Relaxed surfaces of GeTi2O6 (I4/m)

Miller indices refer to the conventional cell with roughly a = 16.4 Å, c = 2.9 Å. A slab's termination, or an adsorbate's site, needn't be the most stable one. Unless it was free, the lattice is the bulk crystal's, which may come from another functional.

A (110) slab (4 Ge, 24 O and 8 Ti atoms), relaxed in r2SCAN:
36
Lattice="2.9332 0 0 1.4666 11.6181 0 0 0 25.6434" pbc="T T F"
O 1.467 2.958 7.409
O 1.467 7.11 7.357
Ti 2.933 7.702 8.283
Ti 2.933 3.359 8.427
O 1.467 8.966 8.947
O 1.467 4.481 9.296
O 2.933 11.202 9.641
O 2.933 2.025 9.715
O 2.933 6.616 9.773
Ti 1.467 10.19 10.335
Ge 1.467 5.681 10.655
Ti 1.467 1.22 10.816
O 2.933 9.346 11.377
O 2.933 4.894 11.544
O 2.933 0.327 11.587
O 1.467 7.122 11.895
O 1.467 2.716 12.069
Ge 2.933 8.031 12.7
Ge 2.933 3.587 12.943
O 1.467 8.902 13.575
O 1.467 4.496 13.748
O 2.933 6.724 14.099
O 2.933 11.291 14.056
O 2.933 2.272 14.266
Ti 1.467 10.398 14.828
Ge 1.467 5.937 14.989
Ti 1.467 1.428 15.308
O 2.933 5.002 15.871
O 2.933 9.593 15.929
O 2.933 0.416 16.003
O 1.467 7.137 16.348
O 1.467 2.653 16.696
Ti 2.933 8.26 17.217
Ti 2.933 3.916 17.36
O 1.467 8.66 18.234
O 1.467 4.508 18.287

A (321) slab (20 Ge, 120 O and 40 Ti atoms), relaxed in r2SCAN:
180
Lattice="11.7103 0 0 -0.9184 13.708 0 0 0 26.9999" pbc="T T F"
O 3.197 9.647 7.3
O 1.901 12.307 7.39
O 3.303 1.401 7.535
O 2.936 6.842 7.474
O 2.918 4.013 7.57
O -0.773 13.424 7.741
O 7.329 1.42 7.773
O 7.595 9.746 7.795
O 6.423 12.46 7.907
Ti 2.014 0.158 7.962
O 7.245 4.206 7.963
O 0.079 4.765 8.087
Ti 1.873 5.387 8.063
O 7.347 6.87 8.093
Ti 3.154 11.249 8.163
Ti 3.731 8.188 8.347
Ge 3.892 2.796 8.486
Ge 6.462 0.146 8.652
O 0.876 1.816 8.695
Ge 7.999 2.786 8.708
Ti 7.63 11.366 8.693
O 9.652 2.117 8.829
Ge 6.348 5.533 8.818
O 0.623 7.004 8.783
Ti 10.811 0.632 8.894
Ti 8.137 8.315 8.856
O 4.08 12.852 8.947
O 5.289 1.821 9.242
O 4.86 4.427 9.202
Ti 10.707 5.704 9.227
O 5.132 7.043 9.314
O 4.628 9.89 9.284
O 8.626 12.97 9.463
O 9.715 7.407 9.607
O 2.408 0.069 9.815
O 9.27 4.694 9.797
O 8.966 10.061 9.776
O 2.383 11.13 9.829
O 2.413 5.475 9.898
O 2.713 8.345 9.896
O 3 2.931 10.065
O 7.035 0.392 10.364
Ti 1.443 1.745 10.364
O 7.438 3.002 10.448
Ti 1.332 7.063 10.385
O 6.818 11.333 10.353
O 6.87 5.694 10.537
O 7.129 8.4 10.459
O 11.458 0.749 10.671
Ti 2.924 12.805 10.72
Ge 3.771 4.505 10.785
Ti 3.69 9.854 10.764
O -0.284 5.945 10.919
Ge 5.966 1.875 10.998
Ge 5.808 7.202 11.087
O 0.417 3.159 11.178
O 0.233 8.447 11.183
Ti 7.557 12.964 11.197
Ge 8.225 4.601 11.304
Ti 8.037 9.989 11.275
O 4.658 0.661 11.544
Ti 10.276 7.399 11.57
O 5.035 3.385 11.667
O 4.441 6.015 11.668
O 4.145 11.506 11.656
Ti 10.555 2.084 11.751
O 4.825 8.655 11.787
O 9.171 0.811 12.058
O 8.602 11.641 12.144
O 9.495 3.576 12.184
O 8.866 6.18 12.177
O 9.301 8.919 12.232
O 2.017 12.699 12.316
O 2.126 1.661 12.359
O 2.688 4.481 12.371
O 2.067 7.057 12.38
O 2.351 9.87 12.437
O 6.674 1.938 12.771
O 6.514 12.881 12.817
Ti 1.254 3.338 12.902
O 7.103 4.59 12.886
O 6.495 7.257 12.875
Ti 1.097 8.575 12.851
O 6.803 9.968 13.006
Ti 3.506 0.719 13.17
Ge 3.377 6.037 13.257
O 11.036 7.524 13.339
Ti 3.222 11.38 13.321
O 11.28 2.146 13.359
Ge 5.661 3.435 13.442
Ge 5.498 8.728 13.558
O -0.12 10.018 13.641
Ti 7.938 0.783 13.678
O 0.123 4.639 13.661
Ge 7.783 6.127 13.743
Ti 7.653 11.445 13.83
O 4.356 2.195 13.994
Ti 10.062 3.589 14.149
O 4.665 4.906 14.125
O 4.056 7.573 14.114
Ti 9.906 8.826 14.098
O 4.485 10.225 14.229
O 3.727 12.991 14.182
O 8.809 2.294 14.563
O 9.092 5.107 14.62
O 8.472 7.683 14.629
O 9.034 10.502 14.641
O 8.223 13.173 14.683
O 1.858 3.244 14.768
O 2.293 5.983 14.823
O 1.665 8.587 14.816
O 2.557 0.522 14.856
O 1.988 11.353 14.942
O 6.335 3.508 15.213
Ti 0.604 10.08 15.249
O 7.014 0.657 15.344
O 6.718 6.149 15.331
O 6.124 8.778 15.333
Ti 0.884 4.765 15.43
O 6.501 11.502 15.456
Ti 3.122 2.175 15.725
Ge 2.934 7.563 15.696
O 10.926 3.717 15.816
O 10.742 9.004 15.822
Ti 2.683 12.907 15.802
Ge 5.352 4.962 15.913
Ge 5.194 10.288 16.002
O -0.267 6.218 16.081
Ti 7.469 2.31 16.236
Ge 7.389 7.658 16.215
O -0.299 11.415 16.329
Ti 7.317 13.067 16.28
O 4.03 3.764 16.541
O 4.289 6.47 16.463
O 4.341 0.83 16.646
Ti 9.827 5.101 16.615
O 3.721 9.161 16.552
Ti 9.717 10.419 16.636
O 4.125 11.772 16.636
O 8.16 9.232 16.935
O 8.447 3.818 17.104
O 8.746 6.688 17.102
O 8.776 1.034 17.17
O 2.194 2.103 17.224
O 1.889 7.47 17.203
O 8.751 12.094 17.185
O 1.444 4.756 17.393
O 1.615 12.901 17.537
O 6.531 2.273 17.716
O 6.027 5.12 17.686
Ti 0.453 6.46 17.773
O 6.3 7.736 17.798
O 5.87 10.343 17.758
Ti 3.022 3.848 18.144
Ti 0.349 11.532 18.106
O 6.161 13.02 18.053
O 10.536 5.16 18.217
Ge 4.811 6.631 18.182
O 1.507 10.046 18.171
Ti 3.529 0.798 18.306
Ge 3.16 9.377 18.292
O 10.283 10.348 18.305
Ge 4.698 12.018 18.348
Ge 7.267 9.368 18.513
Ti 7.428 3.976 18.653
Ti 8.005 0.914 18.837
O 3.812 5.293 18.907
Ti 9.286 6.776 18.937
O 11.081 7.398 18.913
O 3.914 7.957 19.037
Ti 9.146 12.006 19.038
O 3.818 13.412 19.093
O 3.564 2.418 19.205
O 3.831 10.744 19.227
O -0.696 12.448 19.259
O 8.241 8.151 19.43
O 8.223 5.322 19.526
O 7.856 10.762 19.465
O 8.34 13.564 19.61
O 7.963 2.517 19.699

A (100) slab (8 Ge, 48 O and 16 Ti atoms), relaxed in r2SCAN:
72
Lattice="2.9332 0 0 0 16.4305 0 0 0 34.9805" pbc="T T F"
O 0 1.882 7.533
O 1.467 15.977 8.334
Ti 1.467 1.389 8.507
O 1.467 13.551 8.552
Ti 0 14.624 8.794
O 0 1.508 9.936
O 0 4.783 10.44
O 0 14.861 10.631
Ti 1.467 4.549 11.512
O 1.467 10.571 11.542
Ge 0 1.441 11.746
O 1.467 0.256 11.845
O 1.467 2.72 11.78
O 1.467 12.983 11.79
Ge 1.467 14.791 11.917
Ti 0 11.575 11.98
O 0 4.964 12.877
O 0 14.85 13.105
O 0 1.567 13.651
O 0 11.529 13.835
Ti 0 4.846 14.727
Ge 1.467 1.638 14.864
O 1.467 3.512 14.855
O 1.467 6.057 14.957
O 1.467 13.689 14.999
Ge 0 14.935 15.013
O 1.467 16.146 14.966
Ti 1.467 11.757 15.181
O 1.467 9.769 15.567
O 0 1.653 16.094
O 0 11.69 16.364
O 0 7.733 16.778
Ti 0 9.597 16.783
O 0 5.2 16.856
Ti 1.467 6.377 16.944
O 0 14.884 16.876
Ti 0 1.839 18.036
O 1.467 3.015 18.124
O 1.467 9.762 18.104
O 1.467 0.483 18.203
Ti 1.467 15.049 18.197
O 1.467 12.956 18.616
O 1.467 6.562 18.887
O 0 14.877 19.414
Ti 0 12.889 19.799
O 0 2.159 20.023
O 0 8.5 20.014
Ge 1.467 9.711 19.968
O 0 10.956 19.982
O 0 4.703 20.125
Ge 0 6.577 20.116
Ti 1.467 3.37 20.254
O 1.467 13.116 21.145
O 1.467 6.648 21.329
O 1.467 9.796 21.876
O 1.467 3.252 22.103
Ti 1.467 13.07 23.001
O 0 7.959 23.136
Ge 0 9.854 23.063
O 0 5.495 23.2
Ge 1.467 6.775 23.234
O 0 11.663 23.19
O 0 14.075 23.438
Ti 0 3.666 23.468
O 1.467 9.785 24.349
O 1.467 3.432 24.541
O 1.467 6.708 25.045
Ti 1.467 10.021 26.186
O 0 11.094 26.428
Ti 0 6.826 26.474
O 0 8.669 26.647
O 1.467 6.333 27.447

A (301) slab (16 Ge, 96 O and 32 Ti atoms), relaxed in r2SCAN:
144
Lattice="12.4233 0 0 1.5582 12.3252 0 0 0 25.7494" pbc="T T F"
O 7.524 4.431 7.422
O 2.85 9.834 7.371
O 6.488 1.57 7.464
O 12.523 8.847 7.808
O 4.651 4.499 7.969
Ti 6.052 3.261 8.06
O 5.538 11.593 8.107
O 1.85 4.568 8.329
O 12.123 6.322 8.346
Ti 5.616 0.156 8.377
O 9.916 8.993 8.376
Ti 4.255 10.33 8.404
O 8.18 11.001 8.508
Ge 8.411 5.326 8.614
Ge 11.242 7.859 8.596
Ti 1.441 9.706 8.61
O 4.467 1.984 8.729
O 11.464 3.588 8.767
O 7.239 8.376 8.819
O 10.65 0.81 8.939
O 9.672 6.449 9.081
Ti 3.396 4.962 9.197
Ti 12.735 4.902 9.282
Ti 10.233 2.511 9.461
O 4.71 8.85 9.497
Ge 8.577 9.517 9.499
O 8.793 3.949 9.707
O 7.074 5.859 9.691
O 3.084 10.825 9.672
Ge 6.031 7.529 9.77
O 6.275 3.305 9.937
O 12.625 10.502 9.941
O 1.838 8.536 9.951
Ti 11.315 11.892 10.029
O 8.58 1.278 10.164
O 4.624 6.342 10.207
O 5.708 0.415 10.268
O 11.44 7.899 10.41
Ti 4.71 2.144 10.458
O 1.896 5.695 10.532
O 3.488 3.696 10.555
O 9.883 10.705 10.556
O 0.659 3.522 10.939
Ge 7.397 4.469 10.955
O 11.311 5.355 10.971
Ge 10.068 6.719 11.039
O 8.891 8.184 10.996
Ti 3.395 9.455 11.045
O 7.295 10.056 11.006
O 10.502 2.595 11.315
Ti 12.842 8.998 11.299
O 3.533 0.94 11.391
Ti 6.228 11.618 11.396
O 6.277 7.644 11.541
Ti 2.141 4.457 11.788
O 8.714 5.594 11.772
O 4.702 10.559 11.821
O 11.531 12.241 11.792
Ti 8.891 1.632 11.876
Ti 11.729 3.941 12.11
O 6.063 4.974 12.134
Ge 4.866 6.495 12.135
O 7.69 3.116 12.168
O 3.679 7.937 12.172
O 1.957 9.812 12.166
Ge 7.665 8.722 12.294
Ti 10.237 10.834 12.5
O 7.542 0.367 12.619
O 5.156 2.495 12.553
O 13.206 7.609 12.58
O 11.573 9.565 12.584
O 3.559 5.358 12.848
O 10.422 6.967 12.901
O 6.44 11.958 13.13
Ti 3.745 1.492 13.249
O 2.409 2.76 13.165
O 0.776 4.716 13.17
O 8.825 9.83 13.196
Ge 6.316 3.603 13.455
O 12.024 2.513 13.584
O 10.302 4.388 13.577
Ge 9.116 5.831 13.615
O 7.919 7.351 13.615
Ti 2.252 8.384 13.639
O 6.291 9.209 13.582
O 9.28 1.766 13.928
Ti 5.091 10.694 13.873
O 2.45 0.084 13.957
O 5.267 6.731 13.978
Ti 11.84 7.868 13.961
O 7.705 4.681 14.208
Ti 7.753 0.707 14.354
O 3.48 9.731 14.435
O 10.448 11.386 14.359
Ti 1.139 3.327 14.45
O 6.687 2.27 14.743
Ti 10.586 2.87 14.704
Ge 3.913 5.606 14.71
O 5.09 4.141 14.754
O 2.67 6.97 14.778
Ge 6.584 7.856 14.794
O 13.322 8.804 14.811
O 4.099 1.621 15.194
O 12.085 6.63 15.217
O 10.494 8.629 15.194
O 2.541 4.426 15.34
Ti 9.271 10.182 15.291
O 9.358 5.984 15.542
O 8.273 11.91 15.481
O 5.401 11.047 15.586
Ti 2.666 0.433 15.721
O 1.356 1.823 15.808
O 12.144 3.789 15.799
O 7.707 9.02 15.812
Ge 7.951 4.796 15.98
O 5.189 8.377 16.042
O 10.898 1.5 16.078
O 6.907 6.466 16.058
Ge 5.404 2.808 16.25
O 9.272 3.476 16.253
Ti 3.748 9.815 16.289
Ti 1.246 7.423 16.468
Ti 10.585 7.363 16.553
O 4.309 5.877 16.669
O 3.332 11.515 16.811
O 6.742 3.949 16.93
O 2.518 8.737 16.982
O 9.515 10.341 17.02
Ti 12.541 2.619 17.139
Ge 5.57 7 17.136
O 5.802 1.324 17.242
Ge 2.739 4.466 17.153
Ti 9.727 1.995 17.346
O 4.065 3.332 17.374
O 1.859 6.003 17.403
O 12.132 7.758 17.42
Ti 8.365 12.17 17.373
O 8.443 0.732 17.642
Ti 7.93 9.064 17.689
O 9.33 7.827 17.78
O 1.458 3.478 17.941
O 6.458 7.894 18.327
O 7.494 10.756 18.285
O 11.132 2.492 18.379

A (100) slab (8 Ge, 48 O and 16 Ti atoms), relaxed in r2SCAN:
72
Lattice="2.9332 0 0 0 16.4305 0 0 0 30.548" pbc="T T F"
O 0 1.544 7.298
O 0 11.56 7.413
Ge 1.467 1.597 8.341
O 1.467 3.526 8.534
Ti 1.467 11.656 8.478
O 1.467 13.714 8.541
O 1.467 6.016 8.623
O 1.467 16.058 8.589
Ti 0 4.774 8.84
Ge 0 14.878 8.897
O 1.467 9.819 9.209
O 0 1.611 9.765
O 0 11.734 9.988
O 0 7.802 10.395
Ti 0 9.997 10.461
O 0 5.23 10.576
Ti 1.467 6.675 10.586
O 0 14.829 10.672
Ti 0 1.782 11.603
O 1.467 2.999 11.722
O 1.467 9.844 11.793
O 1.467 0.455 11.902
Ti 1.467 15.027 12.033
O 1.467 12.991 12.385
O 1.467 6.665 12.498
O 0 14.904 13.221
O 0 2.223 13.647
Ti 0 12.879 13.6
Ti 1.467 3.414 13.734
O 0 4.765 13.651
O 0 8.521 13.691
Ge 1.467 9.726 13.66
O 0 10.958 13.704
Ge 0 6.612 13.755
O 1.467 13.045 14.898
O 1.467 6.653 14.961
O 1.467 3.385 15.65
O 1.467 9.778 15.587
O 0 5.472 16.844
Ge 0 9.818 16.793
Ti 1.467 13.017 16.814
Ti 0 3.552 16.948
Ge 1.467 6.704 16.888
O 0 7.909 16.857
O 0 11.665 16.897
O 0 14.208 16.901
O 0 1.527 17.327
O 1.467 9.766 18.05
O 1.467 3.439 18.163
Ti 1.467 1.404 18.515
O 1.467 15.975 18.646
O 1.467 6.587 18.755
O 1.467 13.432 18.826
Ti 0 14.648 18.945
O 0 1.601 19.876
Ti 1.467 9.756 19.962
O 0 11.2 19.972
Ti 0 6.434 20.087
O 0 8.628 20.153
O 0 4.696 20.56
O 0 14.819 20.783
O 1.467 6.611 21.339
Ge 0 1.553 21.651
Ti 0 11.656 21.708
O 1.467 10.415 21.924
O 1.467 0.372 21.959
O 1.467 2.716 22.007
O 1.467 12.904 22.014
Ti 1.467 4.774 22.07
Ge 1.467 14.833 22.207
O 0 4.87 23.135
O 0 14.887 23.25
